Mg3Cu3Sb4 (P-43m)

Mg3Cu3Sb4 was built from Mg3Cu3As4 (P-43m; itself a randomly generated crystal) by replacing As by Sb.

How was it computed?
VASP relaxed the cell in PBE, with PBE PAW potentials (Mg, Cu, Sb), a 500 eV cutoff, Gaussian smearing of 0.1 eV. A copy was also relaxed with the machine-learned potential PET-OMAD-S.

Computing times, on virtual CPUs of a shared server
Method | k-points | One run
PBE (VASP) | 6×6×6 | 2.4 min on 1 CPU
PET-OMAD-S | n/a | under 1 s on 1 CPU
One run is the wall time to compute the 10-atom cell from scratch, at fixed geometry with those k-points, plus any analysis of its bands, orbitals and charges, which differs between methods.

A machine-learned potential finds that this structure, once disturbed, distorts and gains at least 34 meV per atom. The density of states is a broadened average over interpolated bands, and can be 20% or more from the value at the Fermi level itself.

Where are the atoms?
Cubic, P-43m (No. 215), with a = 6.297 Å
Mg 3d (0, 0, 1/2)
Cu 3c (0, 1/2, 1/2)
Sb 4e (0.288, 0.288, 0.288)

What does the calculation predict?
Formation energy (eV/atom): PBE gives −0.023, PET-OMAD-S gives −0.003
Volume per atom (Å³): PBE gives 24.97, PET-OMAD-S gives 23.86
Bulk modulus (GPa): PET-OMAD-S gives 56
Density of states at E_F (states/eV per atom): PBE gives 0.46

It has no band gap in PBE.

What is known of its stability?
At 0 K, PET-OMAD-S finds a vibration that is very soft or unstable.